Relaxed surfaces of Nb2O5 (I-4)

Miller indices refer to the conventional cell with roughly a = 15.8 Å, c = 3.8 Å. A slab's termination, or an adsorbate's site, needn't be the most stable one. Unless it was free, the lattice is the bulk crystal's, which may come from another functional.

A (100) slab (20 Nb and 50 O atoms), relaxed in r2SCAN with the first 22 atoms held:
70
Lattice="7.6187 0 0 0 15.8971 0 0 0 22.7491" pbc="T T F"
O 1.941 0.936 8.877
O 5.75 0.936 8.877
O 3.773 14.655 9.183
O 7.583 14.655 9.183
O 1.888 9.789 9.314
O 5.697 9.789 9.314
O 1.915 3.52 9.906
O 5.724 3.52 9.906
Nb 0.952 0 10.12
Nb 4.762 0 10.12
O 0 7.949 10.12
Nb 1.905 7.949 10.12
O 3.809 7.949 10.12
Nb 5.714 7.949 10.12
O 1.915 12.377 10.333
O 5.724 12.377 10.333
O 1.888 6.108 10.925
O 5.697 6.108 10.925
O 3.773 1.242 11.056
O 7.583 1.242 11.056
O 1.941 14.961 11.362
O 5.75 14.961 11.362
O 0.004 6.608 6.096
O 3.813 6.607 6.096
O 3.756 14.348 6.263
O 7.566 14.347 6.263
O 1.866 9.258 6.553
O 5.675 9.258 6.553
Nb 1.91 6.416 6.672
Nb 5.719 6.416 6.672
O 1.917 4.674 7.089
O 5.726 4.674 7.09
O 3.762 11.246 7.48
O 7.571 11.246 7.48
O 1.85 12.812 7.609
O 5.659 12.812 7.609
Nb 1.86 10.593 7.673
Nb 5.669 10.592 7.673
Nb 3.75 13.401 7.664
Nb 7.559 13.401 7.664
O 0.028 2.736 7.835
O 3.838 2.736 7.835
Nb 1.942 2.908 8.303
Nb 5.751 2.908 8.303
O 1.911 7.108 8.327
O 5.721 7.108 8.328
O 1.911 8.79 11.912
O 5.721 8.791 11.912
Nb 1.942 12.989 11.936
Nb 5.751 12.989 11.936
O 0.028 13.161 12.404
O 3.837 13.161 12.404
Nb 3.75 2.496 12.576
Nb 7.56 2.496 12.576
O 1.85 3.085 12.63
O 5.659 3.085 12.63
Nb 1.86 5.305 12.566
Nb 5.669 5.305 12.566
O 3.762 4.651 12.759
O 7.571 4.651 12.759
O 1.917 11.224 13.15
O 5.727 11.224 13.15
Nb 1.91 9.483 13.566
Nb 5.72 9.483 13.566
O 1.866 6.639 13.686
O 5.675 6.639 13.686
O 3.756 1.55 13.977
O 7.566 1.55 13.977
O 0.004 9.29 14.143
O 3.814 9.291 14.143

A (100) slab (20 Nb and 50 O atoms), relaxed in r2SCAN with the first 24 atoms held:
70
Lattice="7.6187 0 0 0 15.8971 0 0 0 22.7491" pbc="T T F"
O 0.004 6.608 6.101
O 3.813 6.607 6.101
O 3.756 14.348 6.268
O 7.566 14.347 6.268
O 1.866 9.258 6.558
O 5.675 9.258 6.558
Nb 1.91 6.416 6.677
Nb 5.719 6.416 6.677
O 1.917 4.674 7.094
O 5.726 4.674 7.095
O 3.762 11.246 7.485
O 7.571 11.246 7.485
O 1.85 12.812 7.614
O 5.659 12.812 7.614
Nb 1.86 10.593 7.678
Nb 5.669 10.592 7.678
Nb 3.75 13.401 7.669
Nb 7.559 13.401 7.669
O 0.028 2.736 7.84
O 3.838 2.736 7.84
Nb 1.942 2.908 8.308
Nb 5.751 2.908 8.308
O 1.911 7.108 8.332
O 5.721 7.108 8.333
O 0.011 14.659 9.139
O 3.82 14.659 9.139
O 1.877 1.016 9.173
O 5.687 1.016 9.173
O 1.877 9.684 9.27
O 5.687 9.684 9.27
O 1.945 3.746 9.792
O 5.754 3.746 9.792
O 0.004 7.796 10.145
O 3.813 7.796 10.145
Nb 1.909 7.952 10.134
Nb 5.718 7.952 10.134
Nb 0.794 0.054 10.295
Nb 4.603 0.054 10.295
O 2.022 12.222 10.439
O 5.831 12.222 10.439
O 1.916 6.274 11.306
O 5.725 6.274 11.306
O 1.945 14.986 11.308
O 5.755 14.986 11.308
O 0.075 1.43 11.434
O 3.884 1.43 11.434
O 1.924 8.95 11.842
O 5.733 8.951 11.842
Nb 2.008 12.927 12.002
Nb 5.818 12.927 12.002
O 0.074 13.266 12.391
O 3.883 13.266 12.391
O 1.939 3.467 12.694
O 5.749 3.467 12.694
Nb 0.033 2.829 12.769
Nb 3.842 2.829 12.769
Nb 1.935 5.663 12.984
Nb 5.744 5.663 12.984
O 0.032 5.022 13.242
O 3.841 5.022 13.241
O 1.956 11.285 13.216
O 5.766 11.285 13.216
Nb 1.938 9.474 13.566
Nb 5.747 9.475 13.566
O 1.943 7.197 13.905
O 5.752 7.197 13.905
O 0.04 9.37 14.123
O 3.85 9.37 14.123
O 0.034 2.006 14.245
O 3.843 2.006 14.245

A (100) slab with H2O added as an adsorbate (2 H, 20 Nb and 51 O atoms), relaxed in r2SCAN with the first 24 atoms held:
73
Lattice="7.6187 0 0 0 15.8971 0 0 0 22.7491" pbc="T T F"
O 0.004 6.608 6.101
O 3.813 6.607 6.101
O 3.756 14.348 6.268
O 7.566 14.347 6.268
O 1.866 9.258 6.558
O 5.675 9.258 6.558
Nb 1.91 6.416 6.677
Nb 5.719 6.416 6.677
O 1.917 4.674 7.094
O 5.726 4.674 7.095
O 3.762 11.246 7.485
O 7.571 11.246 7.485
O 1.85 12.812 7.614
O 5.659 12.812 7.614
Nb 1.86 10.593 7.678
Nb 5.669 10.592 7.678
Nb 3.75 13.401 7.669
Nb 7.559 13.401 7.669
O 0.028 2.736 7.84
O 3.838 2.736 7.84
Nb 1.942 2.908 8.308
Nb 5.751 2.908 8.308
O 1.911 7.108 8.332
O 5.721 7.108 8.333
O 0.01 14.656 9.142
O 3.819 14.657 9.143
O 1.876 1.012 9.168
O 5.689 1.008 9.165
O 1.877 9.685 9.266
O 5.686 9.693 9.278
O 1.945 3.739 9.796
O 5.754 3.729 9.802
O 0.002 7.805 10.142
O 3.816 7.802 10.142
Nb 1.911 7.942 10.118
Nb 5.72 7.97 10.166
Nb 4.611 0.049 10.291
Nb 0.796 0.052 10.291
O 2.033 12.238 10.423
O 5.841 12.224 10.442
O 1.913 6.26 11.276
O 5.724 6.258 11.285
O 1.949 14.989 11.31
O 5.766 14.981 11.306
O 0.066 1.413 11.434
O 3.882 1.411 11.434
O 1.929 8.953 11.811
O 5.735 8.908 11.9
Nb 2.018 12.941 11.987
Nb 5.826 12.943 11.997
O 0.078 13.269 12.39
O 3.894 13.272 12.388
O 1.936 3.433 12.691
O 5.745 3.429 12.71
Nb 0.032 2.802 12.779
Nb 3.836 2.801 12.777
Nb 1.932 5.637 12.951
Nb 5.742 5.621 12.954
O 0.034 4.985 13.215
O 3.834 4.986 13.214
O 1.959 11.309 13.196
O 5.768 11.296 13.25
Nb 1.941 9.494 13.522
Nb 5.75 9.509 13.629
O 5.751 7.106 13.938
O 1.94 7.154 13.893
O 0.084 9.358 14.106
O 3.807 9.357 14.107
O 0.041 1.981 14.259
O 3.83 1.981 14.257
O 5.753 9.178 15.887
H 4.961 8.649 16.055
H 6.519 8.615 16.055
